Relaxed point defects in Ti2SnO6 (P-31m)

Each is one defect in a periodic cell, named by the atoms that it adds and removes. Nearby atoms may have rearranged, and its site needn't be the most stable one. Unless it was free, the lattice is the bulk crystal's, which may come from another functional.

B in place of one Ti atom (BO48Sn8Ti15, charge +1), loosely relaxed in r2SCAN:
72
Lattice="-10.0247 0 0 -5.0123 8.6816 0 -2.5062 4.3408 -8.8974" pbc="T T T"
Ti -7.513 7.282 -8.855
Ti -9.995 11.537 -8.873
Ti -5.025 5.748 -8.797
O -13.283 7.906 -8.753
Ti -14.92 11.581 -8.789
B -12.333 6.689 -8.535
O -11.096 7.133 -7.871
O -8.339 8.687 -7.856
O -10.931 10.121 -7.893
O -10.757 4.321 -7.822
O -5.774 4.359 -7.797
O -13.249 5.787 -7.828
O -8.404 5.856 -7.84
O -5.87 7.203 -7.787
O -15.855 10.138 -7.838
O -13.342 11.505 -7.849
O -8.391 11.515 -7.817
Sn -7.544 4.342 -6.67
Sn -10.071 8.669 -6.704
Sn -12.477 4.306 -6.636
Sn -5.161 8.69 -6.558
O -11.795 8.695 -5.55
O -1.636 2.824 -5.475
O -6.652 2.875 -5.494
O -9.257 4.34 -5.493
O -4.202 4.362 -5.501
O -11.677 5.845 -5.468
O -6.659 5.855 -5.503
O -14.172 7.238 -5.538
O -9.201 7.211 -5.516
O -6.833 8.712 -5.475
O -14.191 10.159 -5.518
O -9.179 10.181 -5.489
Ti -5.011 2.904 -4.505
Ti -10.017 5.81 -4.483
Ti -5.021 5.83 -4.503
Ti -12.542 10.129 -4.455
Ti -10.025 2.916 -4.385
Ti -12.512 7.256 -4.418
Ti -7.536 7.254 -4.388
Ti -7.545 10.158 -4.396
O -8.364 5.845 -3.453
O -8.362 2.846 -3.417
O -3.365 2.873 -3.361
O -10.828 4.351 -3.399
O -5.735 4.374 -3.415
O -13.416 5.893 -3.402
O -10.892 7.224 -3.394
O -5.871 7.235 -3.412
O -13.325 8.719 -3.368
O -8.319 8.698 -3.364
O -15.906 10.19 -3.353
O -10.891 10.193 -3.409
Sn -7.395 4.345 -2.295
Sn -12.569 4.419 -2.256
Sn -15.037 8.733 -2.155
Sn -10.029 8.734 -2.207
O -9.049 4.508 -1.281
O -6.602 5.893 -1.065
O -9.151 7.226 -1.062
O -4.091 1.519 -1.007
O -6.639 2.841 -1.048
O -4.235 4.354 -1.042
O -11.662 5.813 -1.041
O -14.17 7.23 -1.014
O -11.763 8.707 -1.05
O -6.75 8.715 -1.005
O -9.303 1.621 -0.857
O -11.669 3.027 -0.874
Ti -9.901 5.656 -0.308
Ti -7.51 1.47 -0.035
Ti -4.966 5.844 -0.034

B in place of one Ti atom (BO48Sn8Ti15, charge +3), loosely relaxed in r2SCAN:
72
Lattice="-10.0247 0 0 -5.0123 8.6816 0 -2.5062 4.3408 -8.8974" pbc="T T T"
Ti -7.444 7.273 -8.876
Ti -7.505 10.114 -8.895
Ti -9.932 11.565 -8.87
Ti -4.989 5.75 -8.805
Ti -15.074 11.596 -8.818
B -12.163 6.527 -8.606
O -13.213 5.888 -7.882
O -11.023 7.086 -7.916
O -5.769 7.265 -7.855
O -10.949 10.104 -7.912
O -10.761 4.329 -7.793
O -5.751 4.378 -7.815
O -8.33 5.852 -7.84
O -8.32 8.668 -7.844
O -5.885 10.149 -7.809
O -13.376 11.53 -7.82
O -8.389 11.528 -7.817
Sn -10.052 8.66 -6.672
Sn -12.486 4.331 -6.616
Sn -7.53 4.369 -6.623
Sn -5.219 8.715 -6.488
O -11.795 8.71 -5.564
O -1.65 2.818 -5.472
O -6.661 2.88 -5.504
O -9.251 4.35 -5.469
O -4.213 4.385 -5.517
O -11.683 5.86 -5.477
O -6.682 5.877 -5.477
O -9.196 7.19 -5.48
O -14.196 7.251 -5.536
O -14.196 10.18 -5.525
O -9.188 10.183 -5.482
O -6.893 8.681 -5.444
Ti -5.003 2.925 -4.506
Ti -10.054 5.801 -4.454
Ti -5.03 5.838 -4.475
Ti -12.54 10.153 -4.46
Ti -10.051 2.915 -4.411
Ti -12.527 7.286 -4.443
Ti -7.561 10.154 -4.361
Ti -7.565 7.226 -4.337
O -8.391 2.844 -3.374
O -3.378 2.893 -3.366
O -10.854 4.357 -3.417
O -5.751 4.377 -3.418
O -13.427 5.921 -3.404
O -10.911 7.227 -3.391
O -5.886 7.224 -3.384
O -13.315 8.724 -3.381
O -10.912 10.223 -3.408
O -5.877 10.165 -3.377
O -8.408 5.803 -3.32
O -8.329 8.696 -3.333
Sn -7.427 4.292 -2.286
Sn -12.574 4.467 -2.279
Sn -10.058 8.764 -2.25
Sn -15.016 8.71 -2.192
O -11.525 2.98 -1.11
O -9.495 4.32 -1.116
O -4.231 4.366 -1.054
O -9.163 7.271 -1.057
O -4.059 1.542 -1.018
O -6.624 2.849 -1.042
O -11.682 5.804 -0.959
O -6.689 5.818 -1.037
O -4.162 7.194 -1.006
O -11.741 8.666 -1.036
O -6.719 8.708 -1
O -9.189 1.487 -0.887
O -10.419 3.546 -0.321
Ti -9.989 6.001 -0.1
Ti -7.392 1.444 -0.014

B in place of one Ti atom (BO48Sn8Ti15, atomic moments summing to 0.9 μB), loosely relaxed in r2SCAN:
72
Lattice="-10.0247 0 0 -5.0123 8.6816 0 -2.5062 4.3408 -8.8974" pbc="T T T"
Ti -10.001 11.535 -8.875
Ti -5.046 5.742 -8.8
Ti -7.511 7.274 -8.845
O -13.281 7.865 -8.805
Ti -14.957 11.595 -8.794
B -12.337 6.669 -8.55
O -11.107 7.129 -7.882
O -8.351 8.687 -7.854
O -10.941 10.125 -7.883
O -10.763 4.339 -7.819
O -5.789 4.347 -7.799
O -13.253 5.774 -7.834
O -8.412 5.848 -7.839
O -5.896 7.159 -7.807
O -15.923 10.227 -7.835
O -13.363 11.505 -7.847
O -8.407 11.525 -7.815
Sn -7.552 4.329 -6.664
Sn -10.085 8.665 -6.706
Sn -12.477 4.31 -6.633
Sn -5.059 8.711 -6.625
O -11.652 2.843 -5.467
O -6.644 2.877 -5.484
O -9.253 4.353 -5.479
O -4.197 4.351 -5.496
O -11.668 5.847 -5.464
O -6.651 5.841 -5.511
O -14.145 7.188 -5.495
O -9.196 7.217 -5.523
O -11.803 8.698 -5.545
O -6.769 8.714 -5.497
O -14.163 10.234 -5.461
O -9.17 10.174 -5.496
Ti -4.999 2.894 -4.484
Ti -10.019 5.819 -4.462
Ti -5.006 5.823 -4.494
Ti -10.009 2.922 -4.367
Ti -12.533 7.256 -4.415
Ti -7.516 7.258 -4.429
Ti -12.549 10.146 -4.439
Ti -7.523 10.141 -4.432
O -8.349 5.86 -3.458
O -8.351 2.865 -3.377
O -3.353 2.861 -3.368
O -10.822 4.375 -3.381
O -5.727 4.359 -3.398
O -13.405 5.877 -3.379
O -10.879 7.227 -3.385
O -5.872 7.226 -3.414
O -13.328 8.72 -3.36
O -8.303 8.694 -3.385
O -10.873 10.19 -3.402
O -15.903 10.195 -3.35
Sn -7.397 4.364 -2.288
Sn -2.543 4.403 -2.251
Sn -15.054 8.727 -2.167
Sn -10.018 8.729 -2.217
O -9.052 4.534 -1.271
O -6.618 5.897 -1.069
O -9.168 7.226 -1.054
O -11.765 8.717 -1.06
O -4.105 1.509 -1.022
O -6.65 2.852 -1.045
O -4.231 4.355 -1.03
O -11.684 5.798 -1.018
O -14.184 7.24 -1.03
O -6.763 8.703 -1.015
O -9.304 1.599 -0.867
O -11.673 2.982 -0.927
Ti -9.926 5.66 -0.286
Ti -7.505 1.476 -0.053
Ti -4.973 5.847 -0.028

B in place of one Ti atom (BO48Sn8Ti15, charge +2, atomic moments summing to 0.9 μB), loosely relaxed in r2SCAN:
72
Lattice="-10.0247 0 0 -5.0123 8.6816 0 -2.5062 4.3408 -8.8974" pbc="T T T"
Ti -5.044 5.686 -8.777
Ti -7.481 7.284 -8.847
Ti -9.951 11.509 -8.842
Ti -14.952 11.596 -8.775
B -12.262 6.581 -8.587
O -11.079 7.107 -7.908
O -8.328 8.672 -7.851
O -10.923 10.14 -7.874
O -10.749 4.315 -7.802
O -5.78 4.342 -7.784
O -13.237 5.815 -7.845
O -8.376 5.852 -7.836
O -5.79 7.245 -7.838
O -15.868 10.142 -7.821
O -13.339 11.495 -7.849
O -8.377 11.518 -7.806
Sn -10.066 8.668 -6.695
Sn -12.472 4.315 -6.621
Sn -7.563 4.338 -6.644
Sn -5.205 8.717 -6.505
O -11.8 8.708 -5.56
O -1.646 2.827 -5.458
O -6.666 2.881 -5.489
O -9.271 4.34 -5.476
O -4.208 4.375 -5.509
O -11.686 5.85 -5.466
O -6.678 5.87 -5.512
O -9.215 7.205 -5.503
O -14.189 7.254 -5.55
O -6.88 8.714 -5.463
O -14.207 10.179 -5.503
O -9.189 10.188 -5.48
Ti -5.018 2.92 -4.508
Ti -10.037 5.806 -4.463
Ti -5.042 5.839 -4.515
Ti -10.04 2.915 -4.374
Ti -7.561 7.247 -4.374
Ti -12.522 7.281 -4.443
Ti -12.544 10.144 -4.442
Ti -7.562 10.166 -4.37
O -8.378 2.847 -3.392
O -3.383 2.892 -3.356
O -10.845 4.358 -3.374
O -5.749 4.387 -3.419
O -8.38 5.839 -3.423
O -13.443 5.93 -3.415
O -10.908 7.228 -3.392
O -5.885 7.237 -3.413
O -13.326 8.722 -3.375
O -10.904 10.208 -3.406
O -8.329 8.701 -3.35
O -5.891 10.183 -3.342
Sn -7.41 4.334 -2.285
Sn -12.605 4.474 -2.296
Sn -15.037 8.705 -2.173
Sn -10.043 8.751 -2.223
O -9.063 4.52 -1.21
O -6.607 5.876 -1.054
O -9.142 7.246 -1.07
O -4.083 1.514 -0.998
O -6.615 2.836 -1.047
O -11.609 2.99 -0.979
O -4.227 4.357 -1.049
O -11.669 5.793 -1.011
O -14.165 7.21 -1.013
O -11.752 8.686 -1.043
O -6.736 8.711 -0.987
O -9.254 1.531 -0.879
Ti -9.915 5.787 -0.282
O -10.672 3.483 -0.123
Ti -7.453 1.469 -0.034
Ti -4.95 5.829 -0.03

B in place of one Ti atom (BO120Sn20Ti39, charge -1), relaxed in r2SCAN:
180
Lattice="-5.0123 8.6816 -8.8974 10.0247 0 -8.8974 -12.5308 -4.3408 -4.4487" pbc="T T T"
O -5.822 4.354 -21.207
Sn -7.493 4.341 -19.999
O -9.23 4.349 -18.851
O -1.645 5.84 -18.855
O 0.872 7.21 -18.852
O -6.654 2.844 -18.847
O -4.237 4.343 -18.849
Ti -5.009 2.889 -17.802
Ti -5.007 5.781 -17.793
Ti 0.019 5.804 -17.816
Ti 2.493 7.319 -17.743
O -5.882 1.496 -16.757
O -8.379 2.844 -16.753
O -3.365 2.838 -16.754
O -0.776 4.346 -16.764
O -3.358 5.823 -16.753
O -0.855 7.195 -16.757
O -10.817 4.336 -16.747
O -5.792 4.334 -16.745
O 1.648 5.847 -16.749
O 4.169 7.227 -16.741
Sn -5.036 0.014 -15.623
Sn -12.548 4.342 -15.569
Sn -7.506 4.303 -15.551
Sn -2.494 4.318 -15.579
Sn 2.492 4.337 -15.582
O -4.254 -1.471 -14.528
O -1.647 0.08 -14.527
O -6.752 0.004 -14.42
O -4.149 1.419 -14.37
O -9.164 1.489 -14.401
O 0.87 1.507 -14.42
O -6.637 2.831 -14.39
O -1.651 2.826 -14.393
O 3.353 2.845 -14.409
O -11.675 2.854 -14.406
O -9.246 4.342 -14.402
O -4.216 4.313 -14.407
O 0.78 4.334 -14.402
O -14.27 4.357 -14.397
O -6.662 5.818 -14.407
O -1.633 5.813 -14.414
O 3.36 5.833 -14.412
O -4.148 7.174 -14.418
O 0.869 7.189 -14.402
Ti -4.86 -2.742 -13.498
Ti -2.443 1.237 -13.492
Ti 2.485 1.424 -13.365
Ti -7.498 1.451 -13.365
Ti -15.05 2.931 -13.353
Ti 4.991 2.88 -13.365
Ti -10.049 5.793 -13.356
Ti -5.003 5.755 -13.377
Ti 0.008 5.766 -13.353
Ti 4.997 5.777 -13.368
Ti -2.493 7.22 -13.376
Ti -7.471 -1.457 -13.349
Ti -10.02 2.89 -13.345
Ti -4.926 2.855 -13.284
Ti -0.03 2.865 -13.34
Ti 2.499 7.231 -13.345
O -5.845 -1.484 -12.304
O -8.29 -0.001 -12.304
O 1.673 -0.003 -12.285
O -10.889 1.492 -12.309
O -5.847 1.452 -12.288
O -0.865 1.466 -12.299
O 4.146 1.49 -12.302
O -3.357 2.819 -12.284
O 1.64 2.843 -12.298
O 6.64 2.848 -12.346
O -13.397 2.851 -12.306
O -8.375 2.86 -12.304
O -10.82 4.345 -12.305
O -5.78 4.329 -12.302
O -0.781 4.342 -12.295
O 4.22 4.341 -12.31
O -8.388 5.838 -12.311
O -3.362 5.818 -12.318
O 1.653 5.827 -12.301
O -5.879 7.167 -12.322
O -0.859 7.187 -12.309
O -3.211 -2.651 -12.225
O -1.112 -1.458 -12.223
B -2.505 -1.449 -12.217
O -3.193 -0.237 -12.222
Sn -10.01 0.004 -11.148
Sn -5.018 -0.024 -11.1
Sn -0.016 0.024 -11.091
Sn 5.019 0.007 -11.131
Sn -2.511 4.325 -11.133
Sn 2.509 4.326 -11.124
Sn -12.553 4.364 -11.15
Sn -7.503 4.367 -11.135
O -9.153 -1.492 -9.969
O 0.844 -1.488 -9.952
O -11.74 0.003 -9.977
O -6.738 -0.008 -9.952
O 3.294 0.001 -9.955
O -14.183 1.5 -9.97
O -9.157 1.496 -9.975
O -4.148 1.474 -9.953
O -11.679 2.872 -9.976
O -6.653 2.852 -9.968
O -4.231 4.334 -9.95
O 0.785 4.339 -9.951
O -9.231 4.356 -9.969
O -1.651 5.83 -9.955
O -4.149 7.167 -9.978
O -6.649 -2.85 -9.949
O -1.655 -2.847 -9.912
O -4.144 -1.494 -9.911
O -1.726 -0.015 -9.907
O 0.862 1.502 -9.938
O 5.895 1.492 -9.945
O -1.647 2.842 -9.942
O 3.377 2.845 -9.949
O -6.658 5.849 -9.949
Ti -5.013 -2.902 -8.89
Ti -7.524 -1.455 -8.912
Ti -12.531 -1.443 -8.898
Ti 2.514 -1.443 -8.9
Ti -12.519 1.446 -8.941
Ti -2.509 1.449 -8.891
Ti -7.52 1.46 -8.926
Ti 2.527 1.459 -8.901
Ti -10.031 2.91 -8.937
Ti -5.018 2.905 -8.899
Ti 0.004 2.902 -8.889
Ti -5.03 5.807 -8.925
Ti -0.019 5.801 -8.917
Ti -2.513 -1.453 -8.804
O -8.388 -2.848 -7.854
O -10.873 -1.491 -7.899
O -13.32 0.012 -7.898
O -8.294 0.004 -7.865
O 1.722 -0.002 -7.857
O -10.877 1.51 -7.904
O -5.884 1.489 -7.861
O 4.156 1.489 -7.851
O -3.374 2.85 -7.851
O -8.381 2.855 -7.874
O -5.805 4.337 -7.856
O -0.79 4.345 -7.855
O -3.379 5.84 -7.859
O -3.368 -2.869 -7.82
O -5.884 -1.501 -7.847
O -0.857 -1.498 -7.824
O -3.31 0 -7.825
O 6.766 0.021 -7.841
O -0.864 1.491 -7.845
O 1.65 2.851 -7.85
Sn -9.998 0.013 -6.728
Sn -5.06 -0.005 -6.666
Sn 0.008 0.001 -6.677
Sn 5.043 0.003 -6.698
Sn -2.519 4.355 -6.693
O -11.64 -2.96 -5.638
O -6.682 -2.848 -5.499
O -9.225 -1.456 -5.476
O -4.164 -1.489 -5.508
O -6.764 -0.009 -5.493
O -1.724 -0.011 -5.521
O 3.313 -0.008 -5.523
O -4.17 1.483 -5.52
O 0.866 1.492 -5.526
O -1.652 2.856 -5.525
O -4.239 4.343 -5.515
Ti -10.242 -2.842 -4.603
Ti -2.516 -1.452 -4.473
Ti 2.505 1.433 -4.487
Ti -2.512 1.454 -4.487
Ti -7.589 -1.502 -4.389
O 1.73 -0.02 -3.457
O -0.865 1.479 -3.453
O -8.421 -2.837 -3.391
O -5.889 -1.491 -3.4
O -3.285 0.002 -3.411
Sn -0.005 -0.039 -2.289
O -1.662 0.029 -1.032

Sb in place of one Sn atom (O120SbSn19Ti40, charge +1), relaxed in r2SCAN:
180
Lattice="-5.0123 8.6816 -8.8974 10.0247 0 -8.8974 -12.5308 -4.3408 -4.4487" pbc="T T T"
O -5.856 4.34 -21.16
Sb -7.518 4.342 -20.021
O -6.688 2.901 -18.881
O -9.181 4.341 -18.881
O -4.226 4.341 -18.853
O -1.643 5.833 -18.845
O 0.867 7.195 -18.839
Ti -5 2.894 -17.79
Ti -4.999 5.779 -17.796
Ti -0.002 5.784 -17.788
Ti 2.496 7.241 -17.792
O -5.88 1.5 -16.757
O -10.799 4.341 -16.756
O -5.8 4.342 -16.751
O -3.374 5.827 -16.75
O -3.293 0.001 -16.744
O -8.377 2.853 -16.749
O -3.374 2.853 -16.748
O -0.787 4.341 -16.741
O 1.651 5.836 -16.74
O -0.865 7.189 -16.744
O 4.18 7.242 -16.708
Sn -5.013 0 -15.571
Sn -12.531 4.342 -15.57
Sn -7.517 4.343 -15.569
Sn -2.508 4.34 -15.566
Sn 2.504 4.337 -15.571
O -4.147 -1.5 -14.387
O -6.732 -0.001 -14.399
O -1.722 -0.006 -14.394
O -9.166 1.488 -14.398
O -4.152 1.489 -14.398
O 0.86 1.49 -14.396
O -6.657 2.85 -14.399
O -1.647 2.848 -14.398
O 3.368 2.85 -14.395
O -11.672 2.852 -14.398
O -14.264 4.339 -14.386
O -9.241 4.341 -14.4
O -4.227 4.341 -14.397
O 0.784 4.342 -14.395
O -6.657 5.834 -14.397
O -1.645 5.834 -14.399
O 3.366 5.83 -14.401
O -4.152 7.19 -14.399
O 0.866 7.194 -14.398
Ti -0.007 5.789 -13.351
Ti -7.521 -1.44 -13.341
Ti -2.497 -1.435 -13.349
Ti -12.525 1.449 -13.342
Ti -7.521 1.45 -13.349
Ti 2.507 1.445 -13.346
Ti -2.51 1.456 -13.343
Ti -10.021 2.895 -13.348
Ti -5.017 2.897 -13.348
Ti 0 2.894 -13.345
Ti 5.016 2.888 -13.349
Ti -10.021 5.785 -13.349
Ti -5.013 5.788 -13.346
Ti 4.999 5.777 -13.344
Ti -2.51 7.238 -13.344
Ti 2.503 7.222 -13.337
O -3.338 -2.901 -12.262
O -5.868 -1.494 -12.296
O -0.86 -1.491 -12.293
O -8.302 0 -12.294
O -3.292 -0.005 -12.295
O 1.721 -0.002 -12.296
O -10.887 1.492 -12.295
O -5.875 1.493 -12.298
O -0.863 1.49 -12.296
O 4.152 1.493 -12.295
O -3.37 2.848 -12.293
O -13.398 2.853 -12.295
O -8.379 2.851 -12.296
O 1.645 2.851 -12.295
O 6.657 2.852 -12.295
O -10.807 4.34 -12.297
O -5.797 4.342 -12.292
O -0.783 4.343 -12.295
O 4.226 4.348 -12.299
O -8.379 5.832 -12.292
O -3.367 5.832 -12.295
O 1.651 5.834 -12.298
O -5.874 7.189 -12.295
O -0.859 7.193 -12.295
Sn -10.025 0.001 -11.123
Sn -5.016 0.005 -11.125
Sn 0.001 0.002 -11.122
Sn 5.013 -0.002 -11.127
Sn -12.526 4.342 -11.126
Sn -7.517 4.345 -11.12
Sn -2.507 4.34 -11.129
Sn 2.504 4.338 -11.118
O -6.653 -2.854 -9.951
O -1.675 -2.9 -9.985
O -9.164 -1.492 -9.951
O -4.153 -1.49 -9.955
O 0.855 -1.495 -9.952
O -11.748 -0.001 -9.951
O -1.724 -0.006 -9.952
O 3.292 0 -9.951
O -14.181 1.494 -9.95
O -1.646 2.852 -9.951
O -6.734 -0.001 -9.946
O -9.165 1.489 -9.947
O -4.152 1.494 -9.948
O 0.862 1.494 -9.949
O 5.878 1.486 -9.946
O 3.371 2.849 -9.95
O -11.671 2.85 -9.947
O -6.657 2.854 -9.944
O -9.237 4.343 -9.944
O -4.227 4.346 -9.943
O 0.781 4.344 -9.95
O -6.652 5.841 -9.934
O -1.653 5.834 -9.946
O -4.154 7.192 -9.943
Ti -5.017 -2.879 -8.897
Ti -7.527 -1.448 -8.904
Ti -2.518 -1.436 -8.892
Ti 2.508 -1.441 -8.904
Ti -12.528 1.439 -8.904
Ti -7.522 1.446 -8.899
Ti 2.506 1.449 -8.896
Ti 7.504 1.443 -8.907
Ti -2.502 1.453 -8.906
Ti -10.026 2.894 -8.898
Ti -5.017 2.885 -8.886
Ti 0.003 2.895 -8.896
Ti -5 5.775 -8.905
Ti -2.504 7.219 -8.901
O -3.366 -2.852 -7.854
O -5.867 -1.495 -7.851
O -0.867 -1.501 -7.862
O -3.294 -0.007 -7.852
O 1.718 -0.002 -7.85
O -0.862 1.487 -7.851
O -8.378 -2.852 -7.847
O -10.885 -1.488 -7.848
O -8.301 -0.003 -7.846
O 6.732 0 -7.841
O -10.89 1.492 -7.846
O -5.874 1.488 -7.842
O 4.152 1.491 -7.849
O -8.381 2.846 -7.845
O -3.367 2.847 -7.846
O 1.647 2.853 -7.848
O -5.796 4.346 -7.843
O -0.785 4.342 -7.849
O -3.366 5.83 -7.84
Sn -10.024 0.003 -6.677
Sn -5.013 -0.002 -6.666
Sn -0.004 -0.005 -6.676
Sn 5.007 -0.001 -6.671
Sn -2.504 4.337 -6.67
O -11.672 -2.853 -5.497
O -6.659 -2.851 -5.5
O -9.171 -1.494 -5.497
O -4.152 -1.491 -5.5
O -6.736 -0.003 -5.499
O -1.722 -0.001 -5.502
O 3.288 0.001 -5.499
O -4.15 1.492 -5.501
O 0.859 1.489 -5.5
O -1.644 2.847 -5.499
O -4.228 4.347 -5.5
Ti -10.027 -2.882 -4.462
Ti -7.514 -1.45 -4.442
Ti -2.506 -1.447 -4.447
Ti -2.503 1.445 -4.447
Ti 2.501 1.446 -4.449
Ti 0 2.89 -4.449
O -8.387 -2.854 -3.399
O -5.874 -1.495 -3.396
O -3.292 0 -3.398
O 1.721 0 -3.396
O -0.862 1.491 -3.396
Sn -0.002 -0.002 -2.225
O -1.72 -0.001 -1.046

Sb in place of one Sn atom (O120SbSn19Ti40, charge -1), relaxed in r2SCAN:
180
Lattice="-5.0123 8.6816 -8.8974 10.0247 0 -8.8974 -12.5308 -4.3408 -4.4487" pbc="T T T"
Sb -7.515 4.346 -20.019
O 0.847 7.183 -18.86
O -6.606 2.761 -18.822
O -9.343 4.341 -18.823
O -4.229 4.342 -18.837
O -1.651 5.832 -18.846
Ti -7.513 1.443 -17.782
Ti -10.034 2.897 -17.782
Ti -5.011 2.886 -17.781
Ti -5.01 5.801 -17.775
Ti -0.002 5.788 -17.801
Ti 2.505 7.22 -17.814
O 1.636 5.822 -16.751
O 4.099 7.103 -16.773
O -3.286 0 -16.746
O -5.867 1.48 -16.718
O -3.353 2.843 -16.736
O -8.375 2.858 -16.75
O -10.821 4.341 -16.717
O -5.805 4.341 -16.747
O -0.785 4.338 -16.748
O -3.354 5.839 -16.729
O -0.856 7.19 -16.743
Sn -5.012 0.001 -15.571
Sn -12.531 4.341 -15.571
Sn -7.518 4.341 -15.567
Sn -2.5 4.34 -15.571
Sn 2.508 4.344 -15.571
O -4.158 -1.481 -14.424
O -6.739 0 -14.397
O -1.72 0.014 -14.408
O -9.163 1.493 -14.402
O -4.149 1.495 -14.399
O 0.862 1.493 -14.398
O -11.668 2.846 -14.396
O 3.365 2.849 -14.397
O -6.659 2.85 -14.397
O -1.641 2.854 -14.397
O -14.241 4.34 -14.425
O -9.239 4.34 -14.397
O -4.227 4.342 -14.4
O 0.785 4.339 -14.396
O -6.658 5.831 -14.397
O -1.647 5.829 -14.392
O 3.367 5.831 -14.391
O -4.15 7.193 -14.39
O 0.851 7.185 -14.393
Ti -2.512 -1.443 -13.362
Ti -2.503 1.445 -13.35
Ti -7.517 1.441 -13.35
Ti 2.504 1.448 -13.345
Ti -10.03 2.892 -13.349
Ti -5.01 2.889 -13.347
Ti 0.001 2.893 -13.345
Ti 5.01 2.898 -13.341
Ti -10.029 5.787 -13.347
Ti -5.011 5.786 -13.345
Ti 0.003 5.786 -13.341
Ti -2.501 7.235 -13.345
O -3.417 -2.764 -12.32
O -5.881 -1.485 -12.3
O -0.862 -1.491 -12.302
O -8.307 0.002 -12.297
O -3.29 0.011 -12.301
O 1.72 0.001 -12.294
O -10.883 1.488 -12.297
O -5.871 1.486 -12.297
O -0.86 1.49 -12.294
O 4.147 1.486 -12.294
O -13.383 2.847 -12.299
O -8.382 2.847 -12.299
O 1.644 2.848 -12.292
O 6.656 2.846 -12.294
O -3.365 2.852 -12.299
O -15.722 4.341 -12.318
O -10.814 4.341 -12.297
O -5.798 4.338 -12.302
O -0.787 4.335 -12.293
O 4.226 4.327 -12.284
O -8.382 5.829 -12.302
O -3.368 5.831 -12.291
O 1.634 5.823 -12.283
O -5.873 7.192 -12.295
O -0.864 7.187 -12.294
Sn -10.024 0.001 -11.122
Sn -5.006 -0.007 -11.119
Sn -0.004 -0.007 -11.12
Sn 5.006 -0.001 -11.121
Sn -12.54 4.343 -11.118
Sn -7.524 4.332 -11.13
Sn -2.504 4.335 -11.12
Sn 2.504 4.337 -11.119
O -6.735 0 -9.953
O -9.163 1.493 -9.955
O 5.859 1.496 -9.957
O -11.669 2.849 -9.953
O -6.658 2.843 -9.957
O -9.245 4.338 -9.957
O -4.228 4.326 -9.962
O -6.666 5.817 -9.981
O -1.635 5.823 -9.956
O -6.667 -2.847 -9.946
O -1.594 -2.763 -9.923
O -9.167 -1.488 -9.949
O -4.149 -1.492 -9.94
O 0.87 -1.482 -9.941
O -11.742 -0.002 -9.948
O -1.719 0.011 -9.94
O 3.29 0.001 -9.944
O -14.168 1.485 -9.946
O -4.149 1.486 -9.948
O 0.859 1.487 -9.943
O -1.644 2.85 -9.943
O 3.36 2.85 -9.945
O 0.788 4.336 -9.944
O -4.156 7.199 -9.947
Ti -10.02 -2.892 -8.897
Ti -5.02 -2.898 -8.885
Ti -12.532 -1.442 -8.897
Ti -7.516 -1.445 -8.898
Ti -2.498 -1.44 -8.879
Ti 2.507 -1.447 -8.89
Ti -7.518 1.448 -8.902
Ti -2.508 1.447 -8.89
Ti 2.505 1.446 -8.893
Ti -12.532 1.45 -8.898
Ti 7.517 1.452 -8.913
Ti -10.024 2.895 -8.902
Ti -5.011 2.895 -8.904
Ti 0 2.893 -8.893
Ti 5.012 2.889 -8.898
Ti -5.024 5.781 -8.915
Ti -0.004 5.786 -8.898
Ti -2.501 7.237 -8.911
O -8.307 0.005 -7.852
O 6.736 -0.002 -7.856
O -10.879 1.49 -7.852
O -5.876 1.49 -7.851
O -8.378 2.853 -7.851
O -5.801 4.329 -7.854
O -3.371 5.832 -7.855
O -3.363 -2.858 -7.849
O -8.382 -2.846 -7.849
O -10.886 -1.492 -7.844
O -5.886 -1.482 -7.839
O -0.854 -1.478 -7.814
O -3.291 0.014 -7.832
O 1.726 0.003 -7.838
O -0.861 1.497 -7.837
O 4.151 1.491 -7.843
O 1.645 2.849 -7.841
O -3.37 2.855 -7.846
O -0.785 4.341 -7.843
Sn -10.022 0.005 -6.676
Sn -5.016 0.004 -6.674
Sn 0.004 0.006 -6.665
Sn 5.022 -0.002 -6.677
Sn -2.513 4.349 -6.676
O -11.674 -2.857 -5.496
O -6.655 -2.846 -5.501
O -9.153 -1.483 -5.512
O -4.151 -1.49 -5.503
O -6.733 0.006 -5.501
O -1.721 0.002 -5.492
O 3.296 -0.001 -5.499
O -4.154 1.488 -5.495
O 0.862 1.493 -5.498
O -1.648 2.855 -5.499
O -4.229 4.33 -5.495
Ti -10.016 -2.898 -4.464
Ti -7.521 -1.444 -4.454
Ti -2.508 -1.445 -4.448
Ti -2.509 1.452 -4.447
O -8.37 -2.844 -3.403
O -5.873 -1.488 -3.402
O -3.291 -0.001 -3.394
O 1.721 0.001 -3.398
O -0.86 1.491 -3.398
Sn 0 0.001 -2.228
O -1.713 0 -1.049
